Relaxed point defects in RbTe2Ac6P5 (R-3m)

Each is one defect in a periodic cell, named by the atoms that it adds and removes. Nearby atoms may have rearranged, and its site needn't be the most stable one. Unless it was free, the lattice is the bulk crystal's, which may come from another functional.

Ac in place of one Te atom (Ac43P35Rb7Te13, charge +4, atomic moments summing to 0.2 μB), relaxed in r2SCAN:
98
Lattice="9.081 7.8644 0 11.3512 -3.9322 0 2.2702 6.5536 -27.0215" pbc="T T T"
Rb 9.006 10.434 -27.008
Ac 15.899 11.163 -25.966
Te 8.987 5.058 -24.579
Te 13.712 12.911 -24.585
Te 13.622 5.248 -24.475
Te 11.357 9.066 -24.438
Te 20.443 9.109 -24.43
Te 6.759 9.238 -24.433
Ac 11.393 3.868 -22.42
Ac 15.878 3.955 -22.43
Ac 13.567 7.802 -22.363
Ac 18.207 7.839 -22.352
Ac 9.05 7.864 -22.429
Ac 11.348 11.728 -22.408
Ac 6.807 3.967 -22.107
P 9.085 2.606 -20.688
P 13.634 2.579 -20.73
P 6.802 6.544 -20.69
P 11.341 6.537 -20.734
P 15.891 6.539 -20.724
P 13.614 10.448 -20.688
P 9.061 10.454 -20.722
Ac 11.37 1.295 -18.807
Ac 4.514 5.238 -18.781
Ac 9.113 5.238 -18.78
Ac 13.628 5.22 -18.817
Ac 18.159 5.239 -18.796
Ac 11.345 9.148 -18.803
Ac 15.893 9.138 -18.785
P 2.264 3.911 -17.111
P 6.811 3.919 -17.118
P 11.36 3.913 -17.115
P 15.886 3.921 -17.11
P 13.612 7.84 -17.112
P 18.168 7.85 -17.11
P 9.075 7.852 -17.11
Ac 4.547 2.609 -15.251
Ac 9.085 2.613 -15.249
Ac 13.624 2.613 -15.236
Ac 6.815 6.541 -15.248
Ac 11.359 6.544 -15.242
Ac 15.896 6.54 -15.247
Ac 20.436 6.542 -15.242
P 11.348 1.3 -13.517
P 4.541 5.23 -13.515
P 9.079 5.234 -13.515
P 13.622 5.234 -13.517
P 18.16 5.232 -13.514
P 11.354 9.165 -13.517
P 15.893 9.164 -13.516
Ac 2.272 3.926 -11.693
Ac 6.817 3.924 -11.693
Ac 11.356 3.927 -11.692
Ac 15.894 3.926 -11.689
Ac 9.086 7.861 -11.694
Ac 13.627 7.858 -11.688
Ac 18.167 7.858 -11.691
P 4.538 2.617 -9.919
P 9.087 2.616 -9.915
P 13.615 2.616 -9.923
P 15.895 6.546 -9.922
P 6.814 6.556 -9.914
P 11.352 6.552 -9.923
P 20.436 6.551 -9.902
Ac 6.811 1.304 -8.136
Ac 11.356 1.318 -8.134
Ac 4.54 5.246 -8.145
Ac 9.087 5.24 -8.135
Ac 13.617 5.245 -8.129
Ac 18.16 5.249 -8.136
Ac 11.364 9.167 -8.137
P 6.81 3.929 -6.351
P 9.053 -0.002 -6.323
P 13.652 0.041 -6.328
P 11.379 3.944 -6.28
P 15.846 3.965 -6.299
P 9.114 7.848 -6.335
P 13.619 7.835 -6.282
Ac 11.401 -1.292 -4.634
Ac 4.563 2.614 -4.568
Ac 9.079 2.635 -4.581
Ac 6.765 6.573 -4.64
Ac 13.62 2.61 -4.528
Ac 11.327 6.558 -4.54
Ac 15.905 6.577 -4.537
Te 18.264 5.306 -2.674
Te 2.275 1.316 -2.584
Te 11.351 1.271 -2.567
Te 8.949 5.337 -2.619
Te 6.862 1.33 -2.541
Te 15.876 1.272 -2.549
Te 13.627 5.164 -2.085
Rb 10.522 3.66 -0.316
Rb 16.739 3.668 -0.322
Rb 9.07 -0.11 -0.059
Rb 13.569 -0.051 -0.085
Rb 0.13 0.034 -0.053
Rb 4.552 0.426 -0.119

Ac in place of one Rb atom (Ac43P35Rb6Te14, charge +2), loosely relaxed in r2SCAN:
98
Lattice="9.081 7.8644 0 11.3512 -3.9322 0 2.2702 6.5536 -27.0215" pbc="T T T"
Rb 6.919 6.548 -27.019
Te 13.615 5.158 -24.703
Te 4.467 5.281 -24.701
Te 20.506 9.218 -24.706
Te 9.081 5.236 -24.509
Te 6.804 9.176 -24.509
Te 11.359 9.178 -24.51
Te 15.892 9.176 -24.494
Ac 6.801 3.939 -22.533
Ac 11.349 3.93 -22.531
Ac 15.895 3.932 -22.531
Ac 13.624 7.849 -22.536
Ac 9.082 7.864 -22.52
Ac 18.179 7.87 -22.538
Ac 11.352 11.793 -22.532
P 9.082 2.629 -20.783
P 13.621 2.619 -20.772
P 6.785 6.546 -20.765
P 11.368 6.533 -20.766
P 15.9 6.546 -20.788
P 9.091 10.51 -20.76
P 13.608 10.481 -20.786
Ac 11.346 1.315 -18.924
Ac 4.543 5.236 -18.922
Ac 9.08 5.24 -18.918
Ac 13.629 5.245 -18.926
Ac 18.164 5.247 -18.919
Ac 11.358 9.174 -18.915
Ac 15.894 9.176 -18.937
P 9.08 7.863 -17.152
P 2.267 3.936 -17.143
P 6.81 3.925 -17.146
P 11.356 3.934 -17.141
P 15.892 3.928 -17.145
P 13.631 7.866 -17.145
P 18.154 7.866 -17.146
Ac 4.535 2.622 -15.321
Ac 9.085 2.623 -15.319
Ac 13.624 2.621 -15.316
Ac 15.894 6.548 -15.317
Ac 6.81 6.553 -15.318
Ac 11.355 6.557 -15.32
Ac 20.434 6.555 -15.319
P 6.81 1.311 -13.514
P 11.352 1.309 -13.512
P 4.542 5.242 -13.51
P 9.082 5.244 -13.517
P 13.618 5.241 -13.511
P 18.164 5.242 -13.514
P 11.351 9.175 -13.513
Ac 2.27 3.93 -11.709
Ac 6.811 3.935 -11.706
Ac 11.347 3.93 -11.707
Ac 15.891 3.934 -11.709
Ac 9.081 7.863 -11.71
Ac 13.618 7.861 -11.708
Ac 18.165 7.865 -11.708
P 4.548 2.618 -9.878
P 9.075 2.617 -9.878
P 13.621 2.62 -9.873
P 6.81 6.558 -9.882
P 11.347 6.551 -9.881
P 15.893 6.561 -9.877
P 20.434 6.551 -9.883
Ac 6.809 1.311 -8.088
Ac 11.345 1.31 -8.105
Ac 4.541 5.239 -8.105
Ac 9.072 5.241 -8.099
Ac 13.624 5.244 -8.107
Ac 18.161 5.249 -8.1
Ac 11.354 9.172 -8.1
P 13.614 -0.025 -6.265
P 15.918 3.94 -6.258
P 11.333 3.953 -6.26
P 9.081 7.865 -6.251
P 9.091 0.004 -6.237
P 6.803 3.938 -6.236
P 13.62 7.856 -6.243
Ac 11.352 -1.305 -4.498
Ac 4.524 2.614 -4.488
Ac 9.079 2.637 -4.489
Ac 13.619 2.621 -4.507
Ac 15.898 6.547 -4.493
Ac 6.807 6.551 -4.497
Ac 11.353 6.554 -4.495
Te 6.808 1.309 -2.531
Te 11.343 1.308 -2.516
Te 15.897 1.308 -2.52
Te 13.622 5.248 -2.519
Te 2.193 1.27 -2.324
Te 18.236 5.203 -2.324
Te 9.083 5.329 -2.322
Ac 0.001 -0.001 -0.001
Rb 9.028 0.098 -0.002
Rb 13.679 0.095 -0.004
Rb 6.755 3.836 0
Rb 11.4 3.835 0
Rb 15.783 3.938 -0.002
